Relaxed structures from a DFT study of InMe3 adsorbed on hydroxylated anatase TiO2(001), with 4.7 terminal OH per nm²

They can include metastable forms and reference structures, such as a clean host or a free molecule. Learned potentials proposed many of the starting structures, and made any amorphous part.

A slab (C3H21InO78Ti36), relaxed in r2SCAN+rVV10 with the first 63 atoms held:
139
Lattice="11.3252 0 0 0 11.3252 0 0 0 33" pbc="T T F"
H 8.209 0.358 5
H 1.219 0.565 5.51
H 5.074 3.08 5.616
O 7.602 0.597 5.709
H 11.316 2.146 5.725
O 0.296 0.587 5.818
O 3.492 0.589 5.821
H 3.692 1.567 5.768
H 7.426 2.144 5.76
O 11.254 3.138 5.788
O 4.137 3.077 5.883
O 7.269 3.125 5.881
O 0.017 5.879 6.621
O 3.733 5.895 6.627
O 7.56 5.909 6.598
O 11.28 9.149 6.622
O 3.805 9.166 6.598
O 7.571 9.197 6.658
Ti 11.31 4.165 7.205
Ti 3.755 10.856 7.22
Ti 7.536 10.867 7.233
Ti 3.772 4.221 7.28
Ti 7.527 4.213 7.252
Ti 11.322 10.812 7.269
Ti -0.001 7.499 7.414
Ti 3.772 7.538 7.405
Ti 7.549 7.511 7.417
O 9.453 11.131 7.65
O 5.666 11.151 7.643
O 1.909 3.917 7.657
O 9.411 4.004 7.693
O 5.644 4.198 7.778
O 5.663 7.532 7.775
O 9.434 7.519 7.785
O 1.884 7.566 7.78
O 1.871 10.9 7.752
O 3.765 3.738 9.233
O 7.541 3.722 9.218
O 11.323 3.737 9.187
O 7.551 11.246 9.197
O 11.315 11.25 9.237
O 3.781 11.277 9.204
O 3.774 7.502 9.328
O 7.546 7.479 9.333
O 11.324 7.494 9.337
Ti 1.874 3.714 9.639
Ti 9.431 3.734 9.633
Ti 5.655 11.305 9.639
Ti 9.438 11.298 9.65
Ti 5.659 3.75 9.663
Ti 1.887 7.501 9.727
Ti 5.658 7.518 9.728
Ti 9.437 7.51 9.728
Ti 1.89 11.271 9.658
O 1.877 1.839 10.058
O 5.665 1.846 10.059
O 9.434 1.844 10.06
O 1.883 5.615 10.093
O 5.657 5.631 10.125
O 9.435 5.617 10.103
O 1.894 9.389 10.119
O 5.66 9.404 10.093
O 9.427 9.398 10.096
O 1.872 11.285 11.644
O 5.664 11.295 11.627
O 9.435 11.292 11.637
O 1.88 3.716 11.673
O 5.663 3.724 11.692
O 9.428 3.724 11.678
O 1.889 7.505 11.685
O 5.654 7.523 11.689
O 9.43 7.51 11.682
Ti 1.877 9.405 12.037
Ti 5.66 9.417 12.027
Ti 9.429 9.414 12.028
Ti 1.871 1.844 12.098
Ti 5.669 1.849 12.1
Ti 9.431 1.866 12.095
Ti 1.879 5.595 12.109
Ti 5.665 5.602 12.117
Ti 9.434 5.604 12.122
O 3.769 9.415 12.431
O 7.544 9.386 12.427
O 11.318 9.368 12.43
O 3.771 1.815 12.528
O 7.553 1.809 12.533
O 11.311 1.819 12.53
O 0 5.593 12.549
O 3.773 5.612 12.533
O 7.542 5.605 12.558
O 1.873 1.616 14.044
O 1.9 5.918 14.041
O 9.438 5.917 14.045
O 9.429 9.445 13.981
O 1.881 9.46 13.992
O 5.655 9.457 13.981
O 5.666 1.637 14.051
O 9.432 1.707 14.083
O 5.64 5.887 14.066
Ti 3.769 9.445 14.34
Ti 7.544 9.4 14.347
Ti 11.316 9.393 14.345
Ti 3.77 1.43 14.488
Ti 7.553 1.417 14.527
Ti 11.31 1.416 14.519
Ti 3.776 6.12 14.483
Ti 7.551 6.069 14.535
Ti 11.323 6.067 14.525
O 0.004 7.785 15.141
O 3.76 7.792 15.11
O 7.533 7.792 15.14
O 3.78 11.088 15.139
O 7.542 11.08 15.125
O 11.303 11.079 15.107
O 3.748 2.503 15.945
H 3.792 3.514 15.924
O 0.041 5.007 15.917
O 7.561 5.014 15.924
O 7.502 2.446 16.044
O 3.743 5.026 15.963
O 0.072 2.434 16.05
H 0.029 4.02 16.054
H 7.559 4.024 16.052
H 3.159 5.215 16.712
H 0.517 2.042 16.817
H 7.059 2.103 16.837
H 1.781 0.066 16.987
H 5.759 0.799 17.642
C 1.859 0.425 18.015
H 1.876 4.328 18.064
In 3.373 1.991 18.203
H 0.866 0.724 18.364
C 5.469 1.451 18.472
H 6.071 2.365 18.479
H 2.161 10.897 18.627
C 2.671 3.992 18.738
H 3.487 4.72 18.741
H 5.673 0.914 19.398
H 2.242 3.985 19.741

A slab (C3H21InO78Ti36), relaxed in r2SCAN+rVV10 with the first 63 atoms held:
139
Lattice="11.3252 0 0 0 11.3252 0 0 0 33" pbc="T T F"
H 8.209 0.358 5
H 1.219 0.565 5.51
H 5.074 3.08 5.616
O 7.602 0.597 5.709
H 11.316 2.146 5.725
O 0.296 0.587 5.818
O 3.492 0.589 5.821
H 3.692 1.567 5.768
H 7.426 2.144 5.76
O 11.254 3.138 5.788
O 4.137 3.077 5.883
O 7.269 3.125 5.881
O 0.017 5.879 6.621
O 3.733 5.895 6.627
O 7.56 5.909 6.598
O 11.28 9.149 6.622
O 3.805 9.166 6.598
O 7.571 9.197 6.658
Ti 11.31 4.165 7.205
Ti 3.755 10.856 7.22
Ti 7.536 10.867 7.233
Ti 3.772 4.221 7.28
Ti 7.527 4.213 7.252
Ti 11.322 10.812 7.269
Ti -0.001 7.499 7.414
Ti 3.772 7.538 7.405
Ti 7.549 7.511 7.417
O 9.453 11.131 7.65
O 5.666 11.151 7.643
O 1.909 3.917 7.657
O 9.411 4.004 7.693
O 5.644 4.198 7.778
O 5.663 7.532 7.775
O 9.434 7.519 7.785
O 1.884 7.566 7.78
O 1.871 10.9 7.752
O 3.765 3.738 9.233
O 7.541 3.722 9.218
O 11.323 3.737 9.187
O 7.551 11.246 9.197
O 11.315 11.25 9.237
O 3.781 11.277 9.204
O 3.774 7.502 9.328
O 7.546 7.479 9.333
O 11.324 7.494 9.337
Ti 1.874 3.714 9.639
Ti 9.431 3.734 9.633
Ti 5.655 11.305 9.639
Ti 9.438 11.298 9.65
Ti 5.659 3.75 9.663
Ti 1.887 7.501 9.727
Ti 5.658 7.518 9.728
Ti 9.437 7.51 9.728
Ti 1.89 11.271 9.658
O 1.877 1.839 10.058
O 5.665 1.846 10.059
O 9.434 1.844 10.06
O 1.883 5.615 10.093
O 5.657 5.631 10.125
O 9.435 5.617 10.103
O 1.894 9.389 10.119
O 5.66 9.404 10.093
O 9.427 9.398 10.096
O 1.883 11.292 11.65
O 5.651 11.29 11.613
O 9.434 11.294 11.636
O 1.869 3.718 11.67
O 5.661 3.722 11.694
O 9.442 3.724 11.68
O 1.894 7.505 11.69
O 5.655 7.521 11.693
O 9.426 7.514 11.68
Ti 1.885 9.407 12.039
Ti 5.656 9.412 12.03
Ti 9.424 9.414 12.027
Ti 1.884 1.85 12.103
Ti 5.653 1.837 12.088
Ti 9.429 1.864 12.094
Ti 1.893 5.594 12.11
Ti 5.664 5.595 12.124
Ti 9.429 5.604 12.116
O 3.769 9.425 12.436
O 7.542 9.409 12.428
O 11.318 9.395 12.426
O 3.763 1.839 12.534
O 7.553 1.814 12.51
O 11.312 1.806 12.544
O 0.004 5.617 12.538
O 3.776 5.611 12.543
O 7.545 5.605 12.556
O 5.67 1.499 14
O 9.447 5.924 14.038
O 5.654 9.447 13.985
O 9.433 9.415 13.978
O 1.877 9.453 13.99
O 1.874 1.674 14.074
O 9.415 1.702 14.089
O 1.895 5.866 14.055
O 5.649 5.851 14.08
Ti 11.314 9.417 14.335
Ti 3.769 9.441 14.353
Ti 7.542 9.401 14.351
Ti 0.002 1.432 14.512
Ti 3.78 1.427 14.518
Ti 7.547 1.393 14.482
Ti 0.002 6.095 14.491
Ti 3.781 6.092 14.518
Ti 7.556 6.071 14.54
O 0.027 7.782 15.112
O 3.75 7.769 15.112
O 7.527 7.782 15.138
O 7.575 11.058 15.13
O 11.287 11.093 15.108
O 3.749 11.061 15.159
O 3.966 2.499 15.905
O 7.284 2.497 15.937
O -0.001 2.524 15.996
H 3.872 3.492 16.006
H 0.028 4.055 15.971
H 7.579 4.058 16.028
O 3.752 5.043 16.017
O 7.633 5.05 15.961
O 11.316 5.063 15.964
H 6.389 2.452 16.309
H 10.835 2.323 16.807
H 3.307 5.351 16.828
H 9.09 7.369 17.224
H 2.191 6.594 17.701
H 9.403 3.454 17.945
H 10.426 8.349 17.867
C 9.795 7.478 18.049
In 10.997 5.683 18.234
H 2.296 4.892 18.31
C 1.847 5.879 18.456
C 10.133 3.731 18.711
H 10.909 2.964 18.791
H 9.22 7.648 18.961
H 2.171 6.251 19.429
H 9.599 3.75 19.662

A slab (C3H21InO78Ti36), relaxed in r2SCAN+rVV10 with the first 63 atoms held:
139
Lattice="11.3252 0 0 0 11.3252 0 0 0 33" pbc="T T F"
H 8.209 0.358 5
H 1.219 0.565 5.51
H 5.074 3.08 5.616
O 7.602 0.597 5.709
H 11.316 2.146 5.725
O 0.296 0.587 5.818
O 3.492 0.589 5.821
H 3.692 1.567 5.768
H 7.426 2.144 5.76
O 11.254 3.138 5.788
O 4.137 3.077 5.883
O 7.269 3.125 5.881
O 0.017 5.879 6.621
O 3.733 5.895 6.627
O 7.56 5.909 6.598
O 11.28 9.149 6.622
O 3.805 9.166 6.598
O 7.571 9.197 6.658
Ti 11.31 4.165 7.205
Ti 3.755 10.856 7.22
Ti 7.536 10.867 7.233
Ti 3.772 4.221 7.28
Ti 7.527 4.213 7.252
Ti 11.322 10.812 7.269
Ti -0.001 7.499 7.414
Ti 3.772 7.538 7.405
Ti 7.549 7.511 7.417
O 9.453 11.131 7.65
O 5.666 11.151 7.643
O 1.909 3.917 7.657
O 9.411 4.004 7.693
O 5.644 4.198 7.778
O 5.663 7.532 7.775
O 9.434 7.519 7.785
O 1.884 7.566 7.78
O 1.871 10.9 7.752
O 3.765 3.738 9.233
O 7.541 3.722 9.218
O 11.323 3.737 9.187
O 7.551 11.246 9.197
O 11.315 11.25 9.237
O 3.781 11.277 9.204
O 3.774 7.502 9.328
O 7.546 7.479 9.333
O 11.324 7.494 9.337
Ti 1.874 3.714 9.639
Ti 9.431 3.734 9.633
Ti 5.655 11.305 9.639
Ti 9.438 11.298 9.65
Ti 5.659 3.75 9.663
Ti 1.887 7.501 9.727
Ti 5.658 7.518 9.728
Ti 9.437 7.51 9.728
Ti 1.89 11.271 9.658
O 1.877 1.839 10.058
O 5.665 1.846 10.059
O 9.434 1.844 10.06
O 1.883 5.615 10.093
O 5.657 5.631 10.125
O 9.435 5.617 10.103
O 1.894 9.389 10.119
O 5.66 9.404 10.093
O 9.427 9.398 10.096
O 5.667 11.291 11.621
O 9.431 11.292 11.637
O 1.878 3.72 11.674
O 5.665 3.724 11.692
O 9.426 3.724 11.677
O 1.88 7.511 11.669
O 5.654 7.517 11.696
O 9.436 7.506 11.687
O 1.882 11.288 11.652
Ti 1.882 9.41 12.038
Ti 5.66 9.414 12.029
Ti 9.433 9.413 12.029
Ti 5.673 1.84 12.099
Ti 1.88 1.854 12.105
Ti 9.434 1.863 12.097
Ti 1.873 5.608 12.093
Ti 5.662 5.593 12.12
Ti 9.431 5.599 12.124
O 3.771 9.407 12.433
O 7.547 9.377 12.424
O 11.321 9.381 12.431
O 3.773 1.821 12.531
O 7.557 1.818 12.528
O 11.316 1.812 12.536
O 3.769 5.616 12.523
O 11.318 5.588 12.541
O 7.537 5.614 12.572
O 5.674 1.571 14.032
O 1.888 6.043 13.987
O 1.883 9.424 13.994
O 9.433 9.439 13.98
O 5.661 9.476 13.981
O 1.881 1.675 14.065
O 9.433 1.701 14.08
O 5.622 5.806 14.101
O 9.446 5.862 14.068
Ti 3.772 9.434 14.347
Ti 7.546 9.383 14.341
Ti 11.32 9.398 14.348
Ti 3.779 1.428 14.498
Ti 7.558 1.399 14.522
Ti 11.315 1.423 14.523
Ti 0.003 6.081 14.509
Ti 3.765 6.112 14.467
Ti 7.547 6.034 14.55
O 3.804 7.788 15.113
O 7.527 7.762 15.12
O 11.3 7.786 15.145
O 0.006 11.083 15.112
O 3.744 11.084 15.137
O 7.575 11.062 15.11
H 3.771 3.498 15.939
O 0.229 5.002 15.891
O 3.416 4.976 15.881
O 7.564 4.988 15.949
O 0.006 2.45 16.046
O 3.884 2.494 15.952
H 0.085 4.021 16.021
O 7.446 2.412 16.051
H 7.53 4.002 16.088
H 2.486 5.003 16.169
H 6.969 2.03 16.804
H 0.405 2.076 16.85
H 5.733 0.003 16.981
H 1.801 0.751 17.474
C 5.673 0.361 18.011
H 5.502 4.322 18.122
In 4.156 1.924 18.229
H 6.672 0.661 18.341
C 2.054 1.327 18.37
H 1.439 2.23 18.443
H 5.385 10.833 18.627
C 4.782 3.915 18.836
H 3.938 4.602 18.894
H 1.83 0.706 19.237
H 5.263 3.878 19.815

A slab (C3H21InO78Ti36), relaxed in r2SCAN+rVV10 with the first 63 atoms held:
139
Lattice="11.3252 0 0 0 11.3252 0 0 0 33" pbc="T T F"
H 8.209 0.358 5
H 1.219 0.565 5.51
H 5.074 3.08 5.616
O 7.602 0.597 5.709
H 11.316 2.146 5.725
O 0.296 0.587 5.818
O 3.492 0.589 5.821
H 3.692 1.567 5.768
H 7.426 2.144 5.76
O 11.254 3.138 5.788
O 4.137 3.077 5.883
O 7.269 3.125 5.881
O 0.017 5.879 6.621
O 3.733 5.895 6.627
O 7.56 5.909 6.598
O 11.28 9.149 6.622
O 3.805 9.166 6.598
O 7.571 9.197 6.658
Ti 11.31 4.165 7.205
Ti 3.755 10.856 7.22
Ti 7.536 10.867 7.233
Ti 3.772 4.221 7.28
Ti 7.527 4.213 7.252
Ti 11.322 10.812 7.269
Ti -0.001 7.499 7.414
Ti 3.772 7.538 7.405
Ti 7.549 7.511 7.417
O 9.453 11.131 7.65
O 5.666 11.151 7.643
O 1.909 3.917 7.657
O 9.411 4.004 7.693
O 5.644 4.198 7.778
O 5.663 7.532 7.775
O 9.434 7.519 7.785
O 1.884 7.566 7.78
O 1.871 10.9 7.752
O 3.765 3.738 9.233
O 7.541 3.722 9.218
O 11.323 3.737 9.187
O 7.551 11.246 9.197
O 11.315 11.25 9.237
O 3.781 11.277 9.204
O 3.774 7.502 9.328
O 7.546 7.479 9.333
O 11.324 7.494 9.337
Ti 1.874 3.714 9.639
Ti 9.431 3.734 9.633
Ti 5.655 11.305 9.639
Ti 9.438 11.298 9.65
Ti 5.659 3.75 9.663
Ti 1.887 7.501 9.727
Ti 5.658 7.518 9.728
Ti 9.437 7.51 9.728
Ti 1.89 11.271 9.658
O 1.877 1.839 10.058
O 5.665 1.846 10.059
O 9.434 1.844 10.06
O 1.883 5.615 10.093
O 5.657 5.631 10.125
O 9.435 5.617 10.103
O 1.894 9.389 10.119
O 5.66 9.404 10.093
O 9.427 9.398 10.096
O 5.646 11.287 11.611
O 9.448 11.291 11.64
O 1.875 3.723 11.669
O 5.667 3.721 11.69
O 9.429 3.724 11.676
O 1.889 7.514 11.662
O 5.654 7.517 11.702
O 9.432 7.507 11.686
O 1.872 11.291 11.662
Ti 1.884 9.414 12.044
Ti 5.653 9.41 12.038
Ti 9.43 9.413 12.033
Ti 5.649 1.831 12.085
Ti 1.886 1.865 12.104
Ti 9.429 1.864 12.094
Ti 1.89 5.617 12.087
Ti 5.67 5.586 12.123
Ti 9.428 5.599 12.12
O 3.764 9.414 12.447
O 7.546 9.405 12.429
O 11.321 9.364 12.45
O 3.758 1.834 12.528
O 7.553 1.808 12.499
O 11.315 1.815 12.539
O 0.002 5.585 12.53
O 3.776 5.603 12.524
O 7.544 5.614 12.566
O 5.666 1.504 13.989
O 1.896 6.102 13.968
O 1.874 9.375 14.007
O 9.434 9.408 13.984
O 5.658 9.479 13.98
O 9.417 1.725 14.086
O 1.875 1.753 14.093
O 5.634 5.757 14.11
O 9.457 5.868 14.062
Ti 3.768 9.427 14.368
Ti 7.544 9.402 14.351
Ti 11.316 9.387 14.362
Ti 3.784 1.438 14.523
Ti 7.544 1.408 14.473
Ti 0.005 1.452 14.505
Ti 0.016 6.064 14.478
Ti 3.773 6.092 14.475
Ti 7.553 6.043 14.554
O 11.315 11.1 15.04
O 3.854 7.765 15.11
O 7.505 7.758 15.107
O 3.729 11.075 15.135
O 7.572 11.073 15.1
O 11.274 7.76 15.21
O 0.303 4.923 15.785
O 4.037 2.483 15.932
O 7.246 2.502 15.929
O 3.369 4.962 15.872
H 3.834 3.46 15.994
H 0.103 3.958 15.99
O 7.632 5.05 15.999
O 11.262 2.446 16.073
H 7.569 4.059 16.061
H 2.419 4.937 16.094
H 6.332 2.469 16.259
H 10.746 2.147 16.83
H 9.529 10.346 16.758
H 1.823 10.003 16.903
H 2.534 8.398 17.207
H 8.528 8.938 17.201
C 9.404 9.531 17.471
C 1.804 9.129 17.557
In 11.148 8.225 17.668
H 9.973 5.777 17.959
H 9.209 9.979 18.449
H 0.335 5.638 18.502
C 10.772 6.268 18.517
H 2.111 9.461 18.552
H 10.443 6.39 19.551

The free adsorbate (C3H9In), relaxed in r2SCAN+rVV10:
13
C3H9In
In 0.012 0.014 -0.001
C -1.448 -1.547 -0.374
H -2.408 -1.312 0.085
H -1.101 -2.512 -0.006
H -1.607 -1.638 -1.451
C 2.12 -0.493 0.069
H 2.384 -1.148 -0.762
H 2.331 -1.035 0.993
H 2.752 0.393 0.039
C -0.66 2.053 0.304
H 0.16 2.766 0.235
H -1.426 2.318 -0.427
H -1.109 2.142 1.295
